Relaxed surfaces of Si2AgP3 (Cmc21)

Miller indices refer to the conventional cell with roughly a = 11.2 Å, b = 6.6 Å, c = 6.2 Å. A slab's termination, or an adsorbate's site, needn't be the most stable one. Unless it was free, the lattice is the bulk crystal's, which may come from another functional.

A (010) slab (8 Ag, 24 P and 16 Si atoms), relaxed in r2SCAN+rVV10:
48
Lattice="6.2307 0 0 0 11.2947 0 0 0 25.4744" pbc="T T F"
P 2.295 2.065 7.056
P 2.295 9.23 7.056
P 2.654 5.647 7.303
P 5.347 0 7.683
Ag 0.277 5.647 7.764
Si 0.345 1.779 7.89
Si 0.345 9.515 7.89
Ag 2.997 0 8.37
P 5.351 3.595 8.437
Si 3 3.728 8.387
Si 3 7.567 8.387
P 5.351 7.7 8.437
Ag 6.092 0 10.191
P 2.231 3.628 10.534
Si 6.167 3.798 10.536
Si 6.167 7.497 10.536
P 2.231 7.667 10.534
P 2.344 0 10.745
P 5.546 5.647 11.532
P 5.347 1.973 11.641
Ag 3.122 5.647 11.586
P 5.347 9.322 11.641
Si 3.032 1.86 11.703
Si 3.032 9.435 11.703
Si 6.147 1.86 13.772
P 2.232 1.973 13.834
P 2.232 9.322 13.834
Si 6.147 9.435 13.772
Ag 0.007 5.647 13.889
P 2.431 5.647 13.943
P 5.46 0 14.729
P 5.346 3.628 14.94
Si 3.052 3.798 14.939
Si 3.052 7.497 14.939
P 5.346 7.667 14.94
Ag 2.977 0 15.283
P 2.236 3.595 17.037
P 2.236 7.7 17.037
Ag 6.113 0 17.105
Si 6.115 3.728 17.088
Si 6.115 7.567 17.088
Si 3.46 1.779 17.584
Si 3.46 9.515 17.584
Ag 3.393 5.647 17.71
P 2.232 0 17.791
P 5.769 5.647 18.171
P 5.41 2.065 18.419
P 5.41 9.23 18.419
